Relaxed structures: amorphous Hf87Lu13 oxynitride with 50% N

A learned potential made each cell by melting and quenching, and DFT then relaxed it at 0 K.

A cell of the glass, with its volume free (Hf33Lu6N30O30), relaxed in r2SCAN+rVV10:
99
Lattice="11.0223 0 0 0 11.0223 0 0 0 11.0223" pbc="T T T"
Hf 10.736 1.985 0.078
Hf 7.215 6.563 0.184
Hf 9.992 9.51 0.179
N 5.397 0.476 0.257
Hf 5.908 9.372 0.364
Hf 3.948 1.84 0.46
Hf 2.597 9.62 0.552
N 9.703 0.349 0.713
N 6.852 4.492 0.697
Lu 1.722 4.549 0.784
O 2.434 7.576 0.791
O 2.623 0.515 1.169
N 5.484 6.967 1.282
N 1.019 2.601 1.567
Hf 4.998 4.723 1.647
N 9.066 2.822 1.776
O 8.512 6.438 1.867
O 4.275 9.43 1.967
N 7.056 9.805 2.114
O 3.143 5.482 2.22
O 10.218 8.9 2.192
N 4.192 2.764 2.26
O 0.276 5.045 2.267
Hf 8.581 0.906 2.423
Hf 3.726 7.405 2.434
Hf 8.099 4.596 2.544
Hf 8.272 8.309 2.838
Lu 2.382 1.573 3.048
Hf 10.686 3.157 3.06
Hf 5.573 10.591 3.3
N 6.227 4.568 3.354
N 1.804 8.155 3.508
Hf 0.65 6.464 3.58
N 6.979 1.071 3.808
N 9.97 1.212 3.988
Lu 5.441 2.621 4.026
Hf 11.007 9.41 4.118
N 9.48 4.44 4.167
O 1.399 10.927 4.2
O 4.043 0.874 4.32
O 7.148 7.205 4.259
O 4.232 6.796 4.353
O 10.164 7.381 4.453
N 8.708 9.527 4.469
O 1.309 2.962 4.568
Hf 5.832 5.723 5.053
N 5.339 9.674 5.072
Hf 8.475 0.354 5.458
N 1.36 6.135 5.481
Hf 0.473 1.135 5.578
Lu 2.752 7.847 5.55
O 5.023 3.845 5.741
Hf 6.99 8.633 5.729
O 0.67 8.837 6.028
Hf 9.119 3.928 6.051
Hf 3.971 10.943 6.118
Hf 1.331 4.263 6.204
N 7.38 4.811 6.341
Hf 10.562 7.103 6.532
N 10.207 0.093 6.63
N 8.183 2.172 6.567
N 5.744 7.218 6.783
O 2.085 0.596 6.911
O 0.287 2.642 7.018
O 7.628 10.147 6.981
O 5.105 1.182 7.095
Hf 6.344 2.972 7.131
N 10.55 5.083 7.193
O 3.472 9.238 7.184
O 8.575 7.545 7.296
O 2.781 3.785 7.484
Hf 7.085 6.056 7.96
Lu 0.522 9.962 8.078
O 0.408 7.686 8.257
Lu 9.123 1.145 8.41
Hf 1.778 2.116 8.519
Hf 4.69 8.092 8.522
N 5.914 4.363 8.672
N 3.283 6.557 8.948
Hf 7.882 8.914 8.856
N 7.02 1.862 9.003
Hf 3.893 4.643 8.993
O 9.547 10.019 9.126
Hf 5.485 0.64 9.181
N 6.108 9.782 9.178
O 0.386 0.917 9.326
Hf 10.497 4.69 9.259
O 3.586 1.689 9.394
O 8.448 5.44 9.545
N 6.338 7.252 9.463
N 9.473 2.985 9.746
N 1.169 3.553 9.812
Hf 1.575 7.354 9.91
Hf 7.515 3.577 10.05
O 3.878 9.176 10.192
N 0.945 9.309 10.396
O 0.346 5.979 10.592
O 3.886 4.035 10.919
N 8.119 8.541 10.963
